Relaxed structures: amorphous Hf46Ta27Y16La11 oxide

A learned potential made each cell by melting and quenching, and DFT then relaxed it at 0 K.

A cell of the glass, with its volume free (Hf15La4O66Ta9Y5), relaxed in r2SCAN+rVV10:
99
Lattice="11.0221 0 0 0 11.0221 0 0 0 11.0221" pbc="T T T"
Ta 9.94 9.289 0.178
O 5.022 2.073 0.344
O 7.986 2.728 0.369
O 3.81 4.574 0.406
O 10.806 4.59 0.415
O 4.772 7.383 0.373
O 5.695 10.586 0.488
Ta 6.599 7.497 0.551
O 7.016 5.708 0.662
O 0.082 7.497 0.798
Ta 3.998 0.509 0.958
O 0.563 10.02 1.166
Hf 1.891 8.416 1.356
O 2.528 6.497 1.465
La 7.642 0.259 1.6
O 3.315 9.756 1.828
O 2.828 1.587 1.943
Y 7.038 3.97 1.98
O 9.283 9.554 1.977
O 1.887 3.828 2.152
Ta 3.449 4.963 2.277
Hf 10.938 4.354 2.403
O 6.73 8.094 2.356
O 9.819 1.029 2.791
O 4.954 3.725 2.848
O 9.026 4.011 2.874
Hf 10.893 10.439 3.079
O 7.322 2.067 3.169
O 4.552 0.318 3.252
O 4.576 6.157 3.266
O 1.466 8.817 3.471
Hf 2.335 2.366 3.75
O 0.189 5.727 3.722
O 1.562 0.378 3.802
O 0.298 2.902 3.8
Ta 3.167 10.115 3.837
O 7.016 10.676 3.929
Hf 5.959 7.463 4.102
Hf 9.232 2.326 4.206
O 2.855 4.46 4.291
O 4.289 8.655 4.422
Hf 5.927 1.315 4.453
O 6.805 5.524 4.46
O 9.946 9.498 4.66
Y 10.994 7.533 4.823
Hf 4.894 4.447 4.897
O 4.187 2.333 4.998
O 6.799 3.12 5.392
O 7.196 8.292 5.423
Hf 8.142 10.09 5.436
O 9.829 3.874 5.485
Hf 0.808 4.378 5.566
O 9.147 0.944 5.663
O 3.233 10.652 5.652
O 4.6 6.343 5.837
O 1.739 2.642 5.866
Hf 8.225 5.017 5.931
O 1.442 6.393 5.915
O 9.447 6.572 6.112
O 6.364 0.749 6.358
Y 3.68 8.623 6.672
O 5.129 4.089 6.982
Y 3.093 1.432 7.147
Ta 6.561 2.512 7.348
O 7.091 5.86 7.413
O 8.226 3.554 7.459
O 1.576 8.661 7.497
O 8.271 9.88 7.476
O 0.679 4.622 7.582
Ta 5.211 6.087 7.659
O 5.557 7.954 7.778
Hf 1.261 6.64 7.886
La 9.922 0.454 8.134
La 8.241 7.702 8.139
O 1.298 0.631 8.17
O 3.258 6.725 8.226
O 3.81 10.181 8.193
O 5.024 1.755 8.366
O 7.702 1.444 8.653
O 10.528 7.118 8.789
O 2.873 3.021 8.98
Hf 1.976 9.996 9.116
La 6.038 10.519 9.081
O 6.512 3.572 9.208
O 10.102 2.403 9.411
O 4.864 5.389 9.431
Y 0.917 3.549 9.463
Ta 8.373 3.243 9.642
O 10.978 9.737 9.615
O 9.035 5.067 9.677
Hf 4.617 3.302 9.87
O 1.347 5.779 9.883
O 6.812 8.47 9.96
Hf 3.343 6.411 10.396
O 2.405 8.329 10.413
O 2.949 0.16 10.516
Ta 10.392 6.243 10.49
O 8.688 10.533 10.576
O 8.924 7.591 10.817

A cell of the glass, with its volume free (Hf16La3O68Ta9Y6), relaxed in r2SCAN+rVV10:
102
Lattice="10.9841 0 0 0 10.9841 0 0 0 10.9841" pbc="T T T"
O 10.825 4.353 0.189
O 7.978 10.478 0.208
O 2.128 10.269 0.289
Hf 6.138 3.855 0.438
O 5.978 5.904 0.353
Y 2.013 3.473 0.473
O 4.258 3.052 0.732
O 8.002 4.747 1.038
Hf 9.359 9.179 0.972
O 3.646 6.165 1.211
O 0.522 8.69 1.381
O 5.839 10.814 1.414
O 9.376 2.632 1.546
O 5.791 8.179 1.525
Hf 7.373 6.768 1.612
Y 7.762 1.075 1.835
O 3.43 0.59 2.009
O 9.534 6.317 2.105
O 9.736 10.742 2.162
O 6.285 3.018 2.393
Ta 9.527 4.395 2.371
O 3.446 8.851 2.424
Hf 1.871 10.224 2.359
Hf 4.205 2.366 2.595
O 2.356 3.11 2.636
O 8.271 8.496 2.63
O 0.87 0.894 2.975
Hf 4.299 7.068 3.002
Ta 4.802 10.295 2.952
O 6.136 5.989 3.075
O 0.23 4.316 3.182
La 0.574 6.98 3.207
O 2.591 6.203 3.689
O 5.252 0.979 3.838
O 0.682 9.393 3.797
O 8.476 4.292 3.88
O 8.214 0.335 4.035
Ta 10.324 10.982 4.004
Hf 1.04 2.601 4.122
O 5.763 9.135 4.059
Hf 6.511 4.343 4.2
O 3.161 10.411 4.224
O 4.538 3.679 4.269
O 10.022 1.88 4.531
Hf 7.734 9.232 4.573
O 2.855 1.95 5.028
O 4.507 6.958 5.073
O 9.687 9.554 5.17
O 10.686 6.301 5.305
O 6.624 2.597 5.48
O 0.812 0.545 5.561
Ta 4.689 2.173 5.653
O 0.85 3.761 5.823
O 7.592 7.725 5.769
La 3.085 5.299 5.935
Ta 2.517 10.863 5.94
Hf 8.267 1.38 5.969
O 6.242 5.215 5.956
O 7.252 10.509 6.179
O 4.508 0.417 6.435
O 8.927 3.641 6.529
O 2.1 9.116 6.495
Ta 10.329 4.845 6.584
Hf 5.877 7.165 6.598
Y 10.882 8.192 6.559
O 4.359 3.326 7.026
O 9.741 0.888 7.186
O 4.842 8.875 7.265
O 1.592 6.782 7.446
O 2.408 0.809 7.717
Hf 5.937 10.58 7.723
O 4.193 6.349 7.809
O 9.883 6.366 7.781
O 7.102 1.344 7.879
Y 0.535 2.001 7.875
La 6.693 4.03 7.929
O 9.53 9.005 8.034
Hf 3.103 8.037 8.104
O 0.22 4.137 8.162
O 6.98 6.568 8.22
Hf 8.543 7.531 8.929
O 7.103 9.399 8.945
O 1.916 9.663 8.928
Y 8.876 10.975 9.006
O 8.549 4.584 9.375
Y 0.653 5.827 9.428
O 9.965 1.942 9.587
O 4.868 10.791 9.604
Hf 2.893 0.324 9.665
O 5.202 4.444 9.673
O 4.669 7.955 9.947
O 1.809 1.919 9.99
O 2.614 4.954 10.04
O 2.187 7.425 9.986
O 10.437 7.539 10.232
Ta 4.214 6.092 10.388
Ta 0.949 8.887 10.449
O 10.457 10.115 10.351
Ta 9.228 3.343 10.546
O 7.426 2.44 10.775
Hf 6.082 9.341 10.847
O 7.916 7.909 10.927

A cell of the glass, with its volume free (Hf15La4O66Ta9Y5), relaxed in r2SCAN+rVV10:
99
Lattice="10.9182 0 0 0 10.9182 0 0 0 10.9182" pbc="T T T"
O 1.189 2.944 0.177
O 5.988 9.169 0.342
O 2.766 0.432 0.359
O 9.362 4.291 0.398
O 1.172 5.771 0.355
Hf 4.77 10.668 0.522
O 6.49 5.762 0.63
O 8.961 9.681 0.722
Hf 2.433 7.458 0.782
O 0.104 0.66 0.916
O 3.956 6.317 1.018
Ta 4.81 4.669 1.446
O 9.536 6.717 1.413
O 6.256 3.309 1.482
Y 7.482 8.223 1.571
O 3.336 9.243 1.566
O 0.861 8.423 1.767
O 8.461 1.614 1.943
Hf 1.506 10.389 1.857
Ta 9.432 0.023 2.004
Y 1.192 4.108 2.062
O 3.393 3.551 2.22
Y 8.075 4.802 2.155
O 5.314 0.369 2.334
Hf 6.617 1.952 2.938
O 1.855 6.273 2.887
Hf 10.755 6.951 2.939
O 10.301 4.939 3.109
O 2.763 0.331 3.197
O 5.365 5.241 3.154
O 8.104 10.153 3.229
O 10.856 10.516 3.248
O 7.594 6.637 3.424
O 4.009 7.492 3.472
O 6.044 8.845 3.511
Hf 4.083 9.567 3.497
O 1.355 2.871 3.803
Hf 3.204 2.16 3.856
O 7.804 3.418 3.872
O 9.58 8.011 4.123
O 5.124 2.648 4.172
Hf 5.776 6.805 4.303
O 2.299 8.97 4.543
Ta 2.495 7.002 4.585
O 7.021 1.06 4.819
La 10.141 3.298 4.904
Ta 7.054 10.128 4.895
O 0.647 6.836 5.014
O 4.898 10.453 5.103
O 3.14 5.436 5.459
Hf 8.518 6.795 5.487
Y 0.049 9.141 5.51
O 6.932 8.218 5.732
O 3.118 1.596 5.849
O 6.636 5.714 5.825
O 0.167 1.227 5.928
O 8.792 10.343 5.911
La 6.578 3.332 6
O 9.411 5.155 6.032
O 4.486 7.398 6.083
O 0.907 3.905 6.575
O 9.625 7.733 6.832
Hf 4.344 0.246 6.942
O 8.738 2.372 6.858
Hf 1.572 2.173 7.061
O 1.628 8.038 7.09
O 6.28 10.197 7.054
Ta 9.627 0.673 7.176
Ta 3.88 5.766 7.248
Y 0.156 6.031 7.343
O 4.581 4.107 7.404
Ta 5.72 8.391 7.366
O 10.904 10.034 7.544
O 5.377 1.746 7.562
O 4.069 9.321 7.962
O 2.452 0.23 8.089
O 2.357 5.655 8.291
O 7.147 7.915 8.449
O 0.071 1.741 8.514
O 5.091 6.639 8.481
Ta 1.901 9.271 8.5
O 8.749 0.474 8.83
O 2.617 2.64 8.879
O 8.676 5.43 8.961
Hf 4.914 2.851 9.223
O 6.596 3.959 9.201
O 0.028 4.631 9.193
La 9.208 9.063 9.19
La 8.932 3.048 9.375
O 10.812 7.313 9.381
Hf 6.847 6.073 9.578
Hf 1.927 4.36 9.861
O 2.636 8.181 9.883
O 0.787 10.049 9.9
Hf 1.324 1.133 10.092
O 5.296 1.241 10.275
O 3.977 4.171 10.507
Ta 9.914 6.016 10.463
O 8.294 7.247 10.483

A cell of the glass, with its volume free (Hf15La4O66Ta9Y5), relaxed in r2SCAN+rVV10:
99
Lattice="10.8645 0 0 0 10.8645 0 0 0 10.8645" pbc="T T T"
Ta 0.103 9.797 0.219
O 2.541 3.845 0.291
Ta 3.844 10.322 0.428
O 7.328 1.182 0.514
O 9.997 5.515 0.53
O 10.323 0.912 0.581
Y 1.244 5.881 0.584
Hf 1.119 2.055 0.699
O 0.388 7.959 0.705
O 1.788 10.768 0.712
O 4.702 6.23 0.891
La 7.536 9.853 1.24
O 8.656 3.31 1.303
Ta 4.362 4.394 1.309
O 8.435 7.709 1.295
Ta 6.845 6.392 1.647
O 6.28 4.458 1.737
O 3.228 8.978 1.691
O 4.459 0.667 1.822
O 6.007 8.143 1.98
O 0.469 3.514 2.062
O 10.221 9.679 2.125
Ta 9.675 4.612 2.183
O 2.729 5.945 2.411
O 1.753 1.486 2.638
Hf 4.158 7.433 2.568
La 6.957 2.305 2.835
Hf 9.873 7.778 2.848
O 4.278 3.36 2.892
O 8.377 5.906 2.885
O 0.13 6.018 2.896
O 7.897 0.157 3.138
Y 1.452 10.026 3.116
O 5.591 6.184 3.49
Hf 3.735 1.488 3.655
O 9.487 3.373 3.815
Hf 0.608 2.579 4.045
O 0.697 8.164 4.001
O 8.748 8.715 4.246
O 10.691 0.553 4.295
Hf 1.732 6.365 4.32
O 3.353 7.879 4.331
O 3.131 10.534 4.312
O 5.502 1.213 4.424
O 7.033 3.97 4.531
Ta 8.963 10.789 4.677
O 1.14 4.432 4.754
O 2.388 2.32 4.972
Ta 5.44 4.971 5.041
O 3.53 5.451 5.098
O 8.099 1.517 5.283
Ta 8.737 3.608 5.704
Hf 4.018 9.349 5.708
O 4.662 3.435 5.91
O 9.42 5.402 5.979
O 10.343 2.638 6.22
Hf 2.571 3.976 6.242
O 6.227 5.916 6.406
La 7.918 7.706 6.371
O 1.572 6.352 6.466
O 5.808 8.834 6.485
O 8.806 10.049 6.467
Y 5.964 1.604 6.554
O 4.204 0.103 6.861
O 7.497 3.399 7.041
O 2.798 8.7 7.087
O 0.542 0.412 7.322
O 2.378 2.315 7.533
Hf 10.643 5.941 7.611
O 0.75 4.14 7.712
O 10 7.955 7.788
Ta 0.303 2.291 8.133
O 3.372 4.815 8.119
Hf 2.841 6.878 8.084
Hf 9.97 10.08 8.134
Y 2.524 10.81 8.225
O 6.435 0.214 8.373
O 5.063 2.612 8.357
O 8.947 5.59 8.586
O 4.729 7.172 8.639
Hf 5.584 9.052 8.593
O 9.541 1.22 8.709
La 6.389 4.882 8.7
O 7.332 8.188 8.712
O 1.261 6.472 9.246
Hf 3.308 3.047 9.251
O 0.788 9.684 9.31
O 7.353 2.926 9.542
O 1.597 1.676 9.601
O 3.563 9.368 9.605
Hf 5.954 1.427 9.843
O 10.656 3.166 9.976
Y 8.949 7.215 10.008
O 3.881 1.094 10.081
O 9.257 9.618 10.146
Hf 8.919 2.231 10.46
O 4.95 3.484 10.631
O 5.682 10.047 10.647
O 7.124 6.11 10.687

A cell of the glass, with its volume free (Hf16La3O68Ta9Y6), relaxed in r2SCAN+rVV10:
102
Lattice="11.1106 0 0 0 11.1106 0 0 0 11.1106" pbc="T T T"
O 7.215 8.759 0.282
Hf 10.116 3.242 0.355
O 9.266 5.15 0.594
O 10.512 1.288 0.687
O 2.008 8.332 0.774
O 3.418 4.994 0.957
O 10.384 8.028 1.001
O 6.113 6.232 1.122
O 0.635 4.255 1.529
O 4.866 1.909 1.561
Ta 7.498 4.548 1.589
O 8.265 10.881 1.584
O 4.72 10.325 1.764
Hf 6.683 9.764 1.887
O 1.76 11.054 1.88
O 8.652 3.032 1.964
Hf 3.015 9.194 2.167
Y 10.325 6.283 2.279
Hf 4.533 5.528 2.44
O 8.242 6.042 2.719
O 6.124 4.211 2.849
O 3.825 7.432 2.842
Y 9.322 1.095 2.958
Ta 4.681 0.93 3.081
O 0.223 2.018 3.445
Hf 1.318 3.76 3.441
O 7.039 8.56 3.372
O 6.388 0.14 3.462
O 1.529 8.945 3.491
O 2.761 2.109 3.612
Hf 1.364 0.347 3.794
O 3.087 4.961 3.83
O 3.42 10.809 3.988
O 11.033 5.004 4.106
O 10.617 10.494 4.054
Hf 7.4 6.83 4.416
O 10.125 7.509 4.365
O 5.107 2.136 4.527
O 5.537 6.19 4.478
O 8.457 1.736 4.857
Ta 0.279 8.789 4.906
Hf 3.652 6.964 5.017
O 8.24 5.187 5.225
O 4.442 8.775 5.21
Y 6.558 9.826 5.178
Ta 3.412 2.693 5.457
O 1.692 3.504 5.634
La 6.809 3.464 5.562
O 1.696 7.536 5.726
O 1.513 10.392 5.696
Hf 10.115 5.22 5.929
O 7.557 8.063 6.01
O 4.602 3.741 6.435
Hf 3.523 10.229 6.359
O 0.109 1.254 6.481
O 3.092 1.261 6.519
Hf 9.156 1.342 6.634
O 8.04 10.615 6.595
O 5.416 11.032 6.585
O 10.676 9.242 6.74
O 9.719 3.406 6.835
O 3.804 6.133 6.826
O 9.425 6.704 7.135
O 7.348 1.82 7.521
O 0.354 5.247 7.468
Hf 8.871 8.6 7.534
Ta 0.53 10.929 7.639
O 4.194 8.82 7.746
Y 0.847 3.118 7.814
O 6.734 4.457 7.925
Y 1.963 6.608 7.864
O 2.295 10.319 8.037
Ta 6.596 0.023 8.178
Hf 4.699 4.775 8.232
O 9.8 11.096 8.304
O 7.435 9.543 8.776
O 2.656 4.556 8.852
O 0.964 1.177 8.982
O 4.896 10.936 9.062
O 4.966 3 9.247
Hf 7.069 3.024 9.309
La 9.621 5.663 9.276
O 2.056 8.198 9.321
O 10.061 8.184 9.312
Ta 3.592 9.384 9.432
O 4.936 6.227 9.544
O 7.62 6.834 9.505
O 8.969 3.183 9.827
O 6.976 0.98 9.874
O 0.269 3.686 9.957
O 0.775 6.214 10.358
O 0.319 10.093 10.416
Y 4.429 1.436 10.621
Ta 6.188 7.206 10.594
La 9.037 10.296 10.591
O 2.974 10.823 10.635
Ta 0.512 8.139 10.701
O 4.729 8.538 10.677
Hf 1.991 4.439 10.815
O 2.41 2.414 11.043
Hf 1.254 0.701 11.061
O 6.758 3.954 11.096

A cell of the glass, with its volume free (Hf15La4O66Ta9Y5), relaxed in r2SCAN+rVV10:
99
Lattice="10.9133 0 0 0 10.9133 0 0 0 10.9133" pbc="T T T"
Ta 4.43 8.315 0.042
O 7.113 4.444 0.127
Hf 3.994 2.593 0.533
O 8.869 2.334 0.574
O 9.678 5.954 0.717
O 5.966 9.162 0.805
Hf 10.027 4.041 0.968
O 3.098 9.116 1.024
O 4.386 6.662 1.284
O 10.715 9.553 1.3
Hf 9.429 0.231 1.459
Hf 7.058 2.912 1.467
O 1.661 0.458 1.577
Y 2.316 5.667 1.623
O 7.337 6.739 1.889
O 1.125 7.45 1.904
O 3.668 3.925 2.141
O 5.231 1.871 2.175
O 0.676 3.941 2.2
Hf 1.601 9.41 2.378
O 8.608 3.99 2.501
La 9.539 7.757 2.596
O 8.441 9.787 2.603
O 7.773 1.305 2.671
La 6.152 10.446 2.684
Hf 5.66 6.404 2.879
O 6.178 4.234 3.044
O 10.367 1.227 3.077
O 5.771 8.296 3.635
O 3.374 9.797 3.62
Hf 0.9 2.549 3.695
Ta 4.538 2.957 3.725
O 2.834 2.123 3.837
O 3.828 6.719 4.021
O 9.572 5.798 4.129
O 0.647 9.016 4.136
Ta 7.965 4.565 4.266
Hf 8.768 1.458 4.445
O 9.999 3.24 4.687
Ta 4.157 8.583 4.74
O 6.803 6.009 4.752
O 5.12 1.516 4.928
O 1.466 4.243 4.88
O 7.495 2.909 5.029
O 4.257 4.145 5.166
O 7.422 10.897 5.378
Ta 10.706 4.952 5.512
O 0.772 6.581 5.501
O 1.038 1.764 5.7
O 9.817 0.348 5.777
Y 2.955 5.848 5.854
O 2.68 8.201 5.976
O 9.574 8.582 5.964
O 5.194 9.463 6.019
Ta 0.585 8.476 6.052
O 8.717 4.917 6.284
Hf 5.675 0.502 6.61
La 3.171 2.442 6.604
Ta 8.531 10.02 6.784
O 1.191 10.165 6.81
Y 6.988 6.535 6.981
O 4.644 6.798 7.082
O 3.758 0.301 7.161
Ta 0.286 0.922 7.18
O 0.202 4.592 7.4
O 5.359 2.251 7.626
O 7.523 8.578 7.559
O 9.833 2.163 7.734
O 2.874 4.72 7.886
O 0.738 7.844 7.879
O 7.307 0.22 8.04
Y 3.074 9.3 8.04
Hf 9.234 4.222 8.19
O 6.063 4.984 8.177
O 9.778 10.541 8.219
O 1.511 1.86 8.41
O 8.48 5.919 8.839
Hf 4.36 5.915 8.86
O 7.92 2.915 8.957
Hf 6.006 3.272 9.155
Hf 1.455 4.026 9.291
O 4.813 9.455 9.396
Hf 8.924 1.235 9.458
O 3.232 7.431 9.593
Y 7.019 9.383 9.673
O 1.62 9.981 9.665
O 10.406 3.86 9.843
O 5.932 7.048 9.938
O 4.265 4.095 10.062
La 0.196 7.874 10.143
O 3.575 0.894 10.526
O 10.629 0.919 10.528
O 1.505 5.556 10.513
O 8.717 8.136 10.472
Ta 1.684 0.696 10.625
O 5.937 2.135 10.814
O 1.943 2.793 10.837
Hf 7.742 6.368 10.766
O 8.096 10.911 10.808
